Relaxed structures: amorphous As43Ag5Se52

A learned potential made each cell by melting and quenching, and DFT then relaxed it at 0 K.

A cell of the glass, with its volume free (5 Ag, 43 As and 52 Se atoms), relaxed in r2SCAN+rVV10:
100
Lattice="13.8876 0 0 0 13.8876 0 0 0 13.8876" pbc="T T T"
Se 3.953 3.088 0.045
As 2.64 5.079 0.343
Se 8.377 7.726 0.415
Se 2.329 10.692 0.386
As 0.468 12.222 0.465
As 11.791 7.202 0.565
Se 13.553 2.521 1.143
Se 0.227 7.263 1.174
Se 12.512 10.844 1.291
Se 10.316 13.033 1.677
As 8.149 4.528 1.948
Se 8.555 0.835 2.143
Se 4.138 6.016 2.054
As 4.476 8.404 2.088
As 5.071 12.295 2.133
As 2.487 0.61 2.342
Se 10.487 3.901 2.281
As 6.973 10.632 2.349
Ag 4.752 2.985 2.435
As 2.34 9.614 2.539
Ag 12.306 0.772 2.654
As 1.491 2.912 2.699
Se 0.591 13.051 2.74
As 11.226 6.103 2.795
As 13.679 5.559 2.884
Se 9.843 9.443 2.869
Se 7.209 2.866 3.334
As 9.056 11.68 3.33
Se 3.738 11.051 3.874
Se 5.782 13.643 3.995
As 6.882 8.078 4.464
As 11.48 8.721 4.527
As 3.488 0.378 4.663
Se 0.12 2.806 4.693
Se 0.587 6.972 4.728
Se 10.771 0.81 4.76
Se 4.012 2.693 4.904
Se 4.77 7.226 5.272
As 0.465 11.145 5.302
Se 11.958 10.918 5.506
Se 7.157 10.225 5.635
As 8.219 6.526 5.879
As 10.384 2.973 6.139
As 1.593 4.23 6.064
Se 0.465 13.412 6.136
Se 10.206 7.87 6.434
Se 13.678 5.816 6.649
Se 1.964 9.706 6.731
As 11.972 13.835 6.7
As 8.391 1.626 6.949
Se 6.749 3.398 7.259
As 5.17 8.411 7.338
Ag 4.19 2.118 7.624
Se 12.138 2.197 7.597
Se 9.442 12.042 7.601
As 8.205 9.917 7.83
As 4.811 11.602 7.759
Se 5.681 13.837 7.927
Se 1.622 2.618 7.973
Se 7.139 7.045 7.984
Se 3.612 5.354 8.178
Se 9.992 4.815 8.351
Se 12.231 9.468 8.451
As 1.515 8.651 8.834
Se 9.041 1.202 9.199
Ag 12.349 4.946 9.182
As 3.75 7.51 9.207
As 2.834 12.222 9.179
Se 6.306 10.566 9.339
As 10.845 11.281 9.418
Se 12.529 12.972 9.526
As 6.81 4.062 9.567
As 2.452 4.003 9.83
As 9.147 3.418 10.131
As 6.073 0.054 10.363
Se 0.597 5.55 10.414
As 11.936 8.088 10.391
Se 2.447 10.223 10.46
Se 5.438 2.415 10.641
Se 9.63 8.715 10.829
Se 0.848 1.262 11.102
As 12.83 2.688 11.085
Se 6.581 7.347 11.094
Se 3.88 13.197 11.143
Se 13.041 9.543 12.047
As 12.361 13.265 11.973
As 8.717 6.83 12.051
Se 3.31 6.38 12.284
Se 11.235 1.435 12.42
Se 10.233 12.161 12.359
As 13.777 4.375 12.666
Se 11.612 5.383 12.844
As 5.542 6.651 13.188
As 11.093 10.074 13.328
Ag 1.771 1.653 13.49
As 4.961 9.009 13.583
As 7.906 1.117 13.69
Se 7.677 3.606 13.667
Se 5.806 0.154 13.753
As 7.304 9.908 13.857

A cell of the glass, with its volume free (5 Ag, 43 As and 52 Se atoms), relaxed in r2SCAN+rVV10:
100
Lattice="14.1505 0 0 0 14.1505 0 0 0 14.1505" pbc="T T T"
Se 7.932 1.124 0.094
Se 8.833 6.472 0.086
Se 12.542 12.123 0.328
Se 13.791 1.948 0.547
Se 12.634 6.59 0.665
As 5.863 9.174 0.813
Se 10.583 3.467 0.874
Se 2.263 9.876 1.05
Ag 8.515 8.965 1.167
As 10.51 5.838 1.617
Se 2.421 4.052 1.917
As 1.557 1.483 1.958
Se 5.624 2.45 2.103
Se 10.244 13.868 2.314
As 4.074 9.556 2.58
Se 0.86 13.051 2.61
As 5.343 5.918 2.746
As 11.719 11.878 2.655
Se 10.338 9.989 2.796
Ag 11.447 1.93 3.199
As 7.694 2.19 3.29
Se 4.356 13.162 3.362
As 4.17 3.825 3.506
Se 3.556 7.36 3.453
Se 8.351 4.447 3.753
Se 0.095 1.853 3.861
Se 8.243 7.712 4
As 0.127 4.29 4.079
As 2.178 13.259 4.542
Se 6.13 10.157 4.557
As 6.747 5.982 4.801
Se 0.035 10.099 4.901
As 7.713 13.24 4.878
As 10.876 5.901 5.05
Se 12.086 3.779 5.178
As 2.29 10.825 5.172
As 5.462 12.399 5.313
As 8.323 9.686 5.465
Se 11.559 12.801 5.47
As 7.193 1.386 5.625
Se 1.495 4.664 6.066
Se 9.556 1.631 6.178
Se 11.227 9.275 6.532
Se 3.49 1.3 6.606
As 12.441 7.184 6.599
As 12.897 11.088 6.674
As 1.18 2.352 6.816
Se 9.49 5.228 6.915
Se 8.261 12.467 7.108
Se 0.133 13.696 7.248
As 10.295 13.747 7.329
Se 5.563 4.145 7.352
Se 4.146 8.028 7.512
Se 2.516 11.11 7.584
As 4.827 10.308 7.692
Se 7.878 9.014 7.834
As 6.373 7.186 8.07
As 10.809 6.63 8.372
As 4.511 2.356 8.561
As 1.964 14.093 8.601
Se 6.353 0.784 8.658
Se 0.154 7.781 9.044
Se 11.45 2.769 9.105
As 7.193 4.492 9.097
Se 1.386 2.347 9.204
As 0.287 5.421 9.616
As 11.989 4.969 9.796
Se 4.906 10.785 10.145
Se 13.594 10.788 10.051
Ag 7.764 2.202 10.174
Ag 4.819 13.356 10.167
As 5.639 7.588 10.442
As 7.362 10.745 10.576
As 0.714 12.707 10.722
Se 9.462 0.266 10.804
Se 5.925 5.239 11.011
As 0.078 8.718 11.301
As 10.948 2.028 11.37
Se 7.651 8.514 11.438
Se 11.281 7.667 11.502
Se 3.905 1.239 11.593
Se 9.143 3.801 11.675
Se 2.439 9.01 11.658
Se 13.15 14.08 11.719
Se 0.36 5.62 12.031
Se 10.22 10.891 12.064
Ag 6.273 0.565 12.342
As 0.529 1.648 12.478
As 12.105 5.654 12.594
As 6.884 12.151 12.586
Se 2 12.215 12.687
As 2.508 0.308 13.3
As 10.963 9.019 13.491
Se 4.795 7.405 13.766
As 2.426 7.907 13.811
Se 5.106 11.178 13.867
As 8.911 11.686 13.902
As 8.386 3.6 14.038
As 9.996 13.977 13.98
Se 13.179 9.919 14.13

A cell of the glass, with its volume free (5 Ag, 43 As and 52 Se atoms), relaxed in r2SCAN+rVV10:
100
Lattice="14.1154 0 0 0 14.1154 0 0 0 14.1154" pbc="T T T"
As 5.26 4.844 0.017
As 0.872 13.224 0.233
As 1.495 3.568 0.451
Se 12.993 11.952 0.57
Se 4.332 0.275 0.664
As 12.451 2.626 0.855
Se 11.127 5.524 0.96
Ag 13.384 6.768 1.029
Se 7.131 11.019 1.04
As 11.064 8.749 1.07
As 10.054 14.011 1.086
Se 1.274 8.475 1.239
As 6.731 8.607 1.212
As 9.337 6.97 1.349
Se 4.291 8.489 1.321
Se 10.176 2.217 1.41
Se 3.626 3.979 1.564
Se 6.964 4.423 1.675
Ag 4.863 11.922 2.045
Se 2.202 12.146 2.046
As 6.875 2.077 2.07
Se 13.487 1.1 2.402
As 12.038 13.245 2.413
Se 10.665 10.59 2.667
As 4.506 1.508 2.793
As 0.873 10.228 2.86
As 8.423 11.258 3.099
Se 13.057 7.883 3.614
As 4.235 8.124 3.702
Se 2.513 6.463 3.891
Se 9.063 7.316 3.896
As 7.536 9.175 4.178
Se 5.413 13.599 4.173
As 2.931 10.147 4.334
Se 8.564 3.39 4.861
Ag 6.98 6.016 4.94
Se 11.026 0.634 4.957
Se 5.126 4.103 5.191
Se 0.4 3.918 5.3
As 11.949 6.936 5.368
Se 0.008 12.159 5.404
As 0.016 0.259 5.646
Se 2.361 0.999 5.726
As 6.584 2.376 5.88
Se 10.161 12.816 5.943
As 3.812 13.22 6.003
As 2.369 6.82 6.25
As 0.002 5.962 6.311
Se 2.231 9.269 6.441
Se 8.149 9.952 6.39
As 9.753 2.064 6.464
Ag 2.73 3.699 6.482
As 5.697 9.873 6.642
Se 11.935 9.006 6.657
Se 5.619 7.493 7.101
Se 11.378 3.683 7.241
Se 8.957 6.387 7.374
Se 7.021 13.331 7.432
As 11.757 12.151 7.688
As 4.992 0.473 7.775
Se 12.571 0.287 8.165
Se 7.28 2.884 8.279
As 5.754 4.726 8.307
As 14.018 5.304 8.707
As 9.888 4.708 8.847
As 7.369 7.588 8.831
As 10.954 8.624 8.819
Se 5.504 10.888 8.814
Se 1.848 12.635 8.83
Se 3.708 3.622 9.009
As 8.822 14.014 8.958
Se 0.895 2.063 9.225
As 11.808 6.321 9.364
Se 10.002 11.925 9.377
Se 1.458 6.82 9.684
As 0.114 14.008 9.933
As 3.463 14.082 9.851
Se 12.859 9.597 9.995
As 5.138 8.998 10.23
Se 6.684 5.777 10.279
As 2.731 5.068 10.803
Se 7.744 0.034 11.101
As 0.754 3.581 11.229
Se 2.939 9.458 11.195
Se 4.92 12.778 11.34
Se 11.816 6.356 11.706
Se 9.492 1.419 11.867
As 6.388 10.182 11.976
As 12.542 8.709 12.183
Se 1.249 12.044 12.302
Se 2.107 2.175 12.648
Se 5.829 3.095 12.601
As 3.982 10.984 12.72
As 10.931 13.854 12.849
Se 12.673 1.365 12.905
Se 6.805 8.016 13.028
Se 10.431 9.574 12.954
Ag 0.649 9.774 13.28
Se 1.067 5.576 13.433
As 6.405 1.177 13.883

A cell of the glass, with its volume free (5 Ag, 43 As and 52 Se atoms), relaxed in r2SCAN+rVV10:
100
Lattice="14.066 0 0 0 14.066 0 0 0 14.066" pbc="T T T"
As 0.746 5.62 0.148
Se 1.814 13.104 0.342
As 11.302 12.292 0.361
Se 12.095 2.98 0.52
As 13.747 0.806 0.65
Se 7.528 1.904 1.028
Se 4.074 10.096 1.639
As 5.351 2.689 1.748
Se 5.57 6.717 1.923
Se 10.113 10.702 1.935
As 6.39 10.761 2.01
Se 12.394 13.516 2.147
Se 14.048 9.081 2.16
Ag 0.434 11.756 2.414
As 7.958 0.079 2.567
As 11.963 7.748 2.553
Se 9.522 5.068 2.702
Se 5.791 13.026 2.682
As 2.713 1.03 2.881
As 3.861 8.075 2.988
Se 0.483 2.035 3.233
As 5.812 4.688 3.26
Se 13.299 5.885 3.316
As 11.615 4.201 3.707
Se 2.432 12.874 3.758
As 11.481 10.943 3.921
As 8.851 8.572 4.016
Se 7.588 1.743 4.33
As 3.556 4.361 4.415
As 11.217 8.642 4.767
Se 3.7 1.969 4.902
As 8.551 4.703 4.865
Se 4.93 8.912 4.993
As 7.931 10.62 5.202
Se 11.987 0.589 5.251
As 0.224 1.2 5.473
Se 7.649 7.052 5.47
As 2.955 10.238 5.512
Se 9.955 11.916 5.489
Se 10.74 4.767 5.915
Se 1.398 8.472 5.922
Ag 1.894 13.331 6.232
As 8.009 0.458 6.318
Se 14.004 3.364 6.485
Se 4.303 5.014 6.53
Se 5.858 13.306 6.494
Se 13.682 11.692 6.912
Se 13.326 6.323 7.253
Se 7.539 9.981 7.487
As 11.346 0.656 7.558
Se 7.815 2.464 7.617
Ag 2.273 4.029 7.772
As 2.728 7.601 7.751
As 4.066 10.698 7.822
As 8.249 7.686 7.868
As 11.804 8.095 7.864
As 12.254 2.9 8.169
As 5.003 0.143 8.535
Se 3.017 12.807 8.527
As 13.364 9.882 8.622
As 12.955 13.152 8.726
Se 0.942 6.348 8.908
Se 6.171 7.172 8.913
As 11.334 11.273 9.002
Se 8.449 13.196 9.102
Se 2.58 9.516 9.231
Se 1.855 1.928 9.38
Se 8.963 5.092 9.73
As 8.323 1.502 9.804
As 13.583 2.097 10.088
Se 11.941 7.638 10.224
Se 5.313 3.892 10.264
Se 10.598 1.609 10.431
Se 6.066 10.757 10.415
As 6.398 13.13 10.404
As 9.885 8.861 10.619
As 6.881 5.69 10.787
Se 13.377 4.269 11.117
Se 11.098 10.853 11.404
Ag 9.488 12.947 11.504
As 2.218 1.56 11.83
Se 4.384 0.621 11.914
As 10.036 5.471 11.926
As 1.23 13.282 12.099
As 5.93 2.572 12.216
Se 2.232 5.958 12.331
Se 4.842 8.254 12.292
Se 9.175 7.716 12.579
As 4.995 10.651 12.6
Se 12.992 13.973 12.55
Se 1.403 9.573 12.713
Ag 10.12 2.28 12.965
Se 8.442 4.35 13.208
As 14.045 3.466 13.282
Se 12.868 6.84 13.512
As 2.913 7.861 13.631
Se 4.689 3.861 13.823
As 13.414 9.176 13.838
Se 7.071 10.951 13.756
Se 9.525 13.785 13.904

A cell of the glass, with its volume free (5 Ag, 43 As and 52 Se atoms), relaxed in r2SCAN+rVV10:
100
Lattice="14.0672 0 0 0 14.0672 0 0 0 14.0672" pbc="T T T"
Se 11.457 7.21 0.029
As 3.021 10.166 0.113
As 6.813 1.511 0.204
Se 1.058 8.768 0.389
As 4.928 7.094 0.843
Se 9.753 10.941 0.911
Se 1.031 0.122 1.134
Se 9.15 3.815 1.106
Se 8.501 0.264 1.323
As 13.527 12.379 1.366
Se 11.485 3.718 1.539
As 3.794 3.592 1.706
As 11.617 6.126 2.145
Se 6.947 7.397 2.108
Se 14.035 5.803 2.315
As 3.201 11.319 2.303
Se 3.448 5.893 2.354
Se 6.341 11.174 2.353
Se 12.143 9.219 2.666
Se 12.128 13.96 2.727
As 0.382 8.854 2.755
Ag 13.587 2.136 2.943
As 5.897 2.91 2.94
As 8.687 11.63 2.984
As 4.853 0.663 3.185
Se 3.681 9.131 3.169
Se 0.837 11.347 3.153
Se 2.116 2.812 3.331
As 6.303 9.189 3.676
Se 8.893 9.707 4.343
Se 9.358 3.995 4.493
As 9.101 6.394 4.494
Se 11.308 12.819 4.605
As 0.052 5.68 4.726
As 6.396 13.719 4.831
As 2.297 4.538 5.012
Se 5.557 3.866 5.11
Se 8.266 1.107 5.169
Ag 11.853 9.782 5.181
Se 13.042 3.497 5.262
Se 11.236 7.032 5.412
As 4.387 0.888 5.586
Se 2.92 12.941 5.614
As 7.711 3.295 6.145
As 2.963 7.615 6.11
As 4.512 11.139 6.057
Se 1.094 9.139 6.247
As 13.192 12.738 6.172
Se 7.666 6.471 6.495
As 0.979 3.14 6.591
As 11.211 5.481 7.243
As 7.601 9.676 7.239
Ag 1.788 0.707 7.336
Se 12.079 11.078 7.386
Se 12.743 0.67 7.521
As 3.082 9.663 7.481
As 7.813 12.144 7.598
As 10.279 0.611 7.755
Se 13.24 6.565 8.026
Se 2.786 6.22 8.116
Se 9.641 9.02 8.304
As 5.408 11.928 8.278
As 9.195 6.637 8.356
Se 5.925 1.352 8.545
Se 10.07 2.797 8.507
As 0.81 4.847 8.502
Se 5.915 9.682 9.106
As 3.978 2.335 9.402
Ag 7.674 2.99 9.495
Se 0.813 11.46 9.548
Se 2.692 0.311 9.771
Ag 0.269 1.125 9.88
As 8.36 11.82 10.018
Se 9.903 13.83 10.151
Se 12.905 3.188 10.322
Se 6.996 5.367 10.395
As 0.027 9.331 10.467
As 2.912 11.069 10.691
Se 10.558 6.306 10.91
As 12.132 13.084 10.898
Se 6.582 13.11 10.966
Se 2.295 8.756 11.111
Se 11.298 10.87 11.305
As 0.841 3.935 11.369
As 4.884 5.107 11.75
Se 4.395 2.785 11.824
Se 0.152 6.181 12.009
Se 7.959 1.842 12.142
As 8.537 5.857 12.244
Se 13.127 10.085 12.592
As 12.027 5.381 12.653
As 9.495 3.578 12.797
Se 2.308 12.03 12.847
As 0.359 0.766 12.908
Se 12.076 0.096 13.1
As 6.506 11.961 13.114
Se 0.472 3.029 13.634
As 8.883 12.724 13.636
Se 5.909 5.052 13.944
Se 5.21 13.804 13.873

A cell of the glass, with its volume free (5 Ag, 43 As and 52 Se atoms), relaxed in r2SCAN+rVV10:
100
Lattice="14.1624 0 0 0 14.1624 0 0 0 14.1624" pbc="T T T"
As 6.317 3.544 0.055
Se 3.416 10.886 0.064
As 3.18 5.2 0.427
Se 9.292 0.261 0.467
Se 6.035 8.336 0.45
As 3.994 2.898 0.693
Se 13.567 10.665 0.883
Se 10.38 6.776 1.065
As 11.626 14.02 1.062
Se 6.954 11.883 1.447
As 13.985 6.19 1.462
Se 12.364 2.128 1.614
As 0.836 13.561 1.643
Se 1.57 7.843 1.708
As 0.573 1.86 1.945
Se 3.221 13.8 1.96
As 8.246 13.687 2.547
Se 6.272 0.928 2.584
As 11.76 7.549 2.884
Se 3.892 3.304 3.077
As 7.13 10.048 3.054
Se 7.336 6.608 3.266
Se 11.497 12.883 3.25
Se 9.386 2.463 3.477
Se 0.105 5.095 3.631
As 5.033 7.082 3.7
As 3.284 1.065 3.927
Ag 1.4 9.187 3.895
As 7.024 2.771 3.973
As 11.878 5.28 4.032
Se 10.093 8.911 4.049
Se 4.981 9.52 4.126
Se 0.94 1.421 4.332
Se 1.44 11.753 4.359
As 12.165 0.619 4.557
Se 8.171 11.347 4.882
As 8.868 7.082 5.092
As 9.845 0.976 5.308
As 13.531 11.513 5.521
Se 4.802 12.666 5.757
Se 5.107 6.004 5.852
Se 6.819 1.506 6.098
Se 12.942 8.11 6.107
Se 2.426 8.393 6.238
Ag 11.119 10.139 6.235
As 2.714 5.758 6.277
As 11.962 5.88 6.493
Ag 2.705 11.601 6.731
As 12.83 13.626 6.656
As 6.765 11.739 6.771
Se 10.292 2.758 6.859
Se 13.917 4.546 6.889
Se 2.829 3.064 6.955
Se 8.021 8.122 7.083
As 5.902 9.349 7.133
Ag 4.377 0.878 7.159
Se 10.853 12.477 7.299
As 0.544 8.449 7.734
Se 0.397 10.907 7.719
As 8.018 2.887 7.757
As 12.879 2.961 8.555
Se 2.728 6.136 8.649
Se 5.575 4.173 8.967
As 3.923 12.085 9.029
As 3.16 3.803 9.189
Se 7.764 0.99 9.306
Se 3.413 0.107 9.484
Se 9.688 4.834 9.599
Se 6.149 9.257 9.619
Se 11.156 1.013 9.76
As 12.129 4.882 10.002
As 6.731 11.556 9.997
As 11.567 12.208 10.144
Se 13.85 13.118 10.099
As 9.833 9.155 10.225
Se 12.146 9.79 10.165
Se 0.41 2.559 10.28
Se 2.662 10.971 10.763
As 6.746 3.92 11.004
As 9.233 1.293 11.191
As 13.022 0.967 11.338
Se 8.894 11.119 11.369
As 9.386 3.771 11.72
Se 9.782 7.53 12.001
Se 11.871 3.84 12.132
Se 3.007 7.666 12.051
As 3.757 5.411 12.224
Se 5.982 12.245 12.155
Se 5.965 2.046 12.311
As 3.481 12.517 12.418
As 6.164 5.615 12.706
Se 11.494 12.389 12.687
As 13.775 11.697 12.824
Se 13.224 7.564 12.946
As 4.735 9.286 12.876
Se 0.886 13.725 13.383
Ag 7.634 10.084 13.472
As 11.138 8.537 13.731
As 0.764 9.084 13.838
Se 0.91 4.684 14.068
